Relaxed structures: Pm-3m HoTl(110) on Fd-3m Bi2Ru2O7(110)

4 cells of HoTl(110) on 1 of Bi2Ru2O7(110), with [001] along [1-10]; the film is strained by −2.7% and −2.7% in the plane and +3.0% along its normal. The learned potential PET-MAD placed the film on the substrate, for up to three pairs of terminations. DFT then relaxed up to 6 Å on each side of the interface, with the rest of the substrate held and the rest of the film rigid, and the same atoms of each slab alone.

The interface (16 Bi, 20 Ho, 56 O, 16 Ru and 20 Tl atoms), relaxed in r2SCAN+rVV10:
128
Lattice="7.2593 0 0 0 10.2662 0 0 0 40.32" pbc="T T F"
O 6.037 0.064 6.664
O 2.404 2.503 6.668
O 5.237 2.804 6.754
O 1.608 10.026 6.75
Bi 6.977 4.222 6.963
Bi 3.349 8.61 6.956
Ru 3.633 3.832 7.191
Ru 0.003 8.996 7.184
O 5.107 5.187 7.447
O 1.48 7.645 7.45
O 2.394 5.088 7.692
O 6.022 7.744 7.688
Bi 1.931 1.297 8.389
Bi 5.56 1.261 8.388
O 3.746 10.075 8.445
O 0.115 2.752 8.453
O 7.243 5.487 8.844
O 3.615 7.344 8.839
O 3.69 2.963 8.887
Ru 1.814 6.356 8.894
Ru 5.444 6.477 8.893
O 0.062 9.867 8.881
O 5.032 5.227 10.317
O 1.403 7.605 10.32
O 2.081 5.065 10.42
O 5.711 7.767 10.423
Bi 0.152 3.746 10.625
Bi 3.783 9.087 10.625
Ru 3.662 3.824 10.698
Ru 0.032 9.009 10.696
O 2.128 2.616 11.044
O 5.757 10.218 11.041
O 5.023 2.587 11.152
O 1.39 10.248 11.153
O 3.63 0.474 12.455
Ru 1.815 1.283 12.455
Ru 5.444 1.283 12.455
O 0 2.092 12.455
O 3.63 4.659 12.455
O 0 5.133 12.455
Bi 1.815 6.416 12.455
Bi 5.444 6.416 12.455
O 3.63 7.7 12.455
O 0 8.174 12.455
O 1.48 0 13.934
O 5.78 0 13.934
O 2.15 2.567 13.934
O 5.109 2.567 13.934
Bi 0 3.85 14.27
Ru 3.63 3.85 14.27
Ru 0 8.983 14.27
Bi 3.63 8.983 14.27
O 2.15 5.133 14.605
O 5.109 5.133 14.605
O 1.48 7.7 14.605
O 5.78 7.7 14.605
Bi 1.837 1.286 15.897
O 0.015 5.682 15.967
Ru 1.788 6.436 16.008
Ru 5.487 6.4 16.026
Bi 5.551 1.145 16.127
O 3.545 3.051 16.103
O 3.641 7.225 16.106
O 7.218 9.893 16.185
O 0.052 2.719 16.261
O 3.606 10.154 16.259
O 1.501 7.936 17.265
O 5.15 5.112 17.46
O 2.191 5.226 17.551
O 5.79 7.64 17.55
Ru 3.687 3.883 17.861
Bi 3.538 8.637 17.875
Bi 0.05 3.837 18.09
Ru 0.018 8.823 18.136
O 5.249 2.683 18.421
O 2.216 2.986 18.681
Ru 5.765 0.742 18.9
O 0.193 1.664 18.854
O 1.682 9.738 19.058
Ru 1.987 1.326 19.561
Bi 5.537 6.369 19.558
O 0.338 7.445 19.565
Bi 2.239 6.202 19.654
O 3.893 4.676 19.765
O 5.898 9.221 19.765
O 4.001 0.829 19.917
Ho 4.693 2.913 20.557
O 6.496 4.155 20.647
Ho 0.679 9.149 20.924
O 2.602 8.397 21.373
Ho 4.339 9.515 21.351
Ho 0.676 4.255 22.052
Tl 2.237 1.507 22.412
Tl 6.408 1.301 22.737
Tl 6.075 6.849 22.727
Tl 2.911 6.484 22.769
Ho 4.294 1.493 24.864
Tl 2.772 8.998 25.012
Tl 6.067 9.131 24.991
Tl 6.345 3.868 25.06
Tl 2.443 3.95 25.14
Ho 0.753 6.649 25.088
Ho 0.853 1.193 25.237
Ho 4.463 6.346 25.326
Tl 2.646 1.357 27.874
Tl 6.276 1.357 27.874
Ho 0.832 3.924 27.874
Ho 4.461 3.924 27.874
Tl 2.646 6.49 27.874
Tl 6.276 6.49 27.874
Ho 0.832 9.057 27.874
Ho 4.461 9.057 27.874
Ho 0.827 1.365 30.606
Ho 4.456 1.365 30.606
Tl 2.644 3.934 30.646
Tl 6.274 3.934 30.646
Ho 0.827 6.498 30.606
Ho 4.456 6.498 30.606
Tl 2.644 9.067 30.646
Tl 6.274 9.067 30.646
Ho 0.823 3.936 33.408
Ho 4.453 3.936 33.408
Ho 0.823 9.069 33.408
Ho 4.453 9.069 33.408
Tl 2.638 1.368 33.494
Tl 6.267 1.368 33.494
Tl 2.638 6.502 33.494
Tl 6.267 6.502 33.494

The strained slab of Pm-3m HoTl(110) alone (20 Ho and 20 Tl atoms), relaxed in r2SCAN+rVV10:
40
Lattice="7.2593 0 0 0 10.2662 0 0 0 25.6" pbc="T T F"
Tl 2.568 1.805 7.181
Tl 6.465 1.808 7.176
Tl 2.833 6.941 7.175
Tl 6.197 6.938 7.178
Ho 4.516 4.242 7.303
Ho 0.887 4.464 7.277
Ho 0.885 9.374 7.304
Ho 4.517 9.597 7.277
Ho 0.881 1.45 10.06
Ho 4.513 1.607 10.067
Tl 2.62 4.098 10.065
Tl 6.405 4.099 10.064
Ho 4.512 6.583 10.059
Ho 0.882 6.74 10.066
Tl 2.775 9.231 10.065
Tl 6.249 9.232 10.066
Tl 2.696 1.387 12.82
Tl 6.326 1.387 12.82
Ho 0.882 3.953 12.82
Ho 4.511 3.953 12.82
Tl 2.696 6.52 12.82
Tl 6.326 6.52 12.82
Ho 0.882 9.086 12.82
Ho 4.511 9.086 12.82
Ho 0.877 1.395 15.552
Ho 4.506 1.395 15.552
Tl 2.694 3.963 15.592
Tl 6.324 3.963 15.592
Ho 0.877 6.528 15.552
Ho 4.506 6.528 15.552
Tl 2.694 9.097 15.592
Tl 6.324 9.097 15.592
Tl 2.688 1.398 18.44
Tl 6.317 1.398 18.44
Ho 0.873 3.966 18.354
Ho 4.503 3.966 18.354
Tl 2.688 6.531 18.44
Tl 6.317 6.531 18.44
Ho 0.873 9.099 18.354
Ho 4.503 9.099 18.354

The interface (16 Bi, 20 Ho, 56 O, 16 Ru and 20 Tl atoms), relaxed in r2SCAN+rVV10:
128
Lattice="7.2593 0 0 0 10.2662 0 0 0 40.32" pbc="T T F"
O 3.644 0.983 6.835
O 0.016 1.593 6.825
O 0.005 5.051 6.826
O 3.633 7.77 6.824
O 0.009 8.074 6.946
Ru 5.461 1.274 7.05
O 3.635 4.75 6.951
Bi 1.817 6.426 7.019
Bi 5.451 6.402 7.019
Ru 1.83 1.294 7.051
O 5.735 10.166 8.346
O 5.163 2.624 8.378
O 2.099 2.66 8.354
O 1.534 10.207 8.378
Ru 3.627 3.883 8.624
Ru 0.001 8.945 8.62
Bi 0.023 4.023 8.713
Bi 3.652 8.808 8.71
O 2.127 5.18 9.017
O 5.151 5.176 9.008
O 1.524 7.655 9.005
O 5.759 7.652 9.016
O 3.555 0.002 10.544
O 7.184 2.558 10.547
O 3.715 3.15 10.512
O 0.006 5.638 10.525
O 3.637 7.197 10.524
O 0.083 9.685 10.51
Bi 1.643 1.117 10.617
Bi 5.273 1.445 10.618
Ru 1.823 6.417 10.575
Ru 5.452 6.415 10.575
O 2.15 5.133 12.021
O 5.109 5.133 12.021
O 1.48 7.7 12.021
O 5.78 7.7 12.021
Bi 0 3.85 12.356
Ru 3.63 3.85 12.356
Ru 0 8.983 12.356
Bi 3.63 8.983 12.356
O 1.48 0 12.691
O 5.78 0 12.691
O 2.15 2.567 12.691
O 5.109 2.567 12.691
O 3.63 0.474 14.171
Ru 1.815 1.283 14.171
Ru 5.444 1.283 14.171
O 0 2.092 14.171
O 3.63 4.659 14.171
O 0 5.133 14.171
Bi 1.815 6.416 14.171
Bi 5.444 6.416 14.171
O 3.63 7.7 14.171
O 0 8.174 14.171
O 1.459 0.004 15.647
O 2.176 2.603 15.558
O 5.091 2.577 15.639
O 5.8 10.228 15.566
Bi 0.067 3.812 15.951
Ru 3.606 3.871 15.976
Bi 3.672 8.956 16.033
Ru 7.242 8.991 16.005
O 2.122 5.123 16.295
O 5.101 5.149 16.294
O 1.471 7.702 16.285
O 5.771 7.703 16.341
Bi 5.268 1.515 17.709
Ru 1.804 6.432 17.713
O 3.616 7.177 17.703
Bi 1.683 1.073 17.826
O 3.616 3.081 17.81
O 7.252 5.558 17.765
Ru 5.416 6.401 17.75
O 3.628 10.254 17.835
O 7.219 2.666 17.91
O 0.02 9.769 17.888
O 1.317 7.549 19.248
O 5.063 5.088 19.301
O 2.107 5.158 19.356
O 5.807 7.68 19.394
Bi 0.123 4.023 19.538
Ru 3.565 3.795 19.73
O 5.041 2.405 19.827
Ru 0.134 8.949 19.817
Bi 3.9 9.075 19.838
O 1.825 10.076 19.836
O 1.907 2.561 19.951
O 6.867 0.637 20.9
Ho 5.404 6.32 20.958
Ho 1.887 6.576 20.995
Ho 1.545 1.119 21.474
Ho 5.211 1.512 21.668
Tl 3.466 4.17 22.54
Tl 7.086 8.587 22.593
Tl 7.242 4.226 22.71
Tl 3.679 8.762 22.812
Tl 0.142 1.336 24.835
Tl 3.405 1.3 24.83
Tl 7.031 6.416 25.049
Tl 3.76 6.474 25.006
Ho 5.359 3.699 25.07
Ho 1.818 4.056 25.143
Ho 1.717 8.872 25.12
Ho 5.471 9.232 25.193
Ho 1.771 1.356 27.81
Ho 5.4 1.356 27.81
Tl 3.586 3.922 27.81
Tl 7.215 3.922 27.81
Ho 1.771 6.489 27.81
Ho 5.4 6.489 27.81
Tl 3.586 9.056 27.81
Tl 7.215 9.056 27.81
Ho 1.766 3.931 30.543
Ho 5.396 3.931 30.543
Ho 1.766 9.064 30.543
Ho 5.396 9.064 30.543
Tl 3.583 1.366 30.582
Tl 7.213 1.366 30.582
Tl 3.583 6.499 30.582
Tl 7.213 6.499 30.582
Ho 1.762 1.369 33.345
Ho 5.392 1.369 33.345
Ho 1.762 6.502 33.345
Ho 5.392 6.502 33.345
Tl 3.577 3.934 33.431
Tl 7.207 3.934 33.431
Tl 3.577 9.067 33.431
Tl 7.207 9.067 33.431
